Relaxed surfaces of MnPdGe (P-62m)

Miller indices refer to the conventional cell with roughly a = 6.6 Å, c = 3.6 Å. A slab's termination, or an adsorbate's site, needn't be the most stable one. Unless it was free, the lattice is the bulk crystal's, which may come from another functional.

A (0001) slab with OH added as an adsorbate (Ge9HMn9OPd9, net moment 32.6 μB), relaxed in RPBE with the first 18 atoms held:
29
Lattice="6.7817 0 0 -3.3909 5.8732 0 0 0 23.161" pbc="T T F"
Ge 3.391 1.958 5.888
Ge 0 3.915 5.888
Pd 1.855 0 6.023
Pd -0.928 1.607 6.023
Pd 2.463 4.267 6.023
Ge 0 0 7.627
Mn 4.04 0 7.647
Mn 1.371 2.374 7.647
Mn -2.02 3.499 7.647
Pd 1.817 0 9.442
Pd -0.909 1.574 9.442
Ge 3.391 1.958 9.442
Ge 0 3.915 9.442
Pd 2.482 4.299 9.442
Ge 0 0 11.219
Mn 4.068 0 11.219
Mn 1.357 2.35 11.219
Mn -2.034 3.523 11.219
Ge -0.003 3.912 12.791
Pd 1.779 0.055 13.047
Pd 5.842 1.51 13.043
Pd 2.543 4.303 13.042
Ge 3.39 1.957 13.226
Mn 1.14 2.4 14.668
Mn -1.883 3.679 14.668
Mn 0.732 5.654 14.67
Ge 3.387 5.868 15.071
O -0.001 3.919 15.845
H -0.006 3.909 16.819
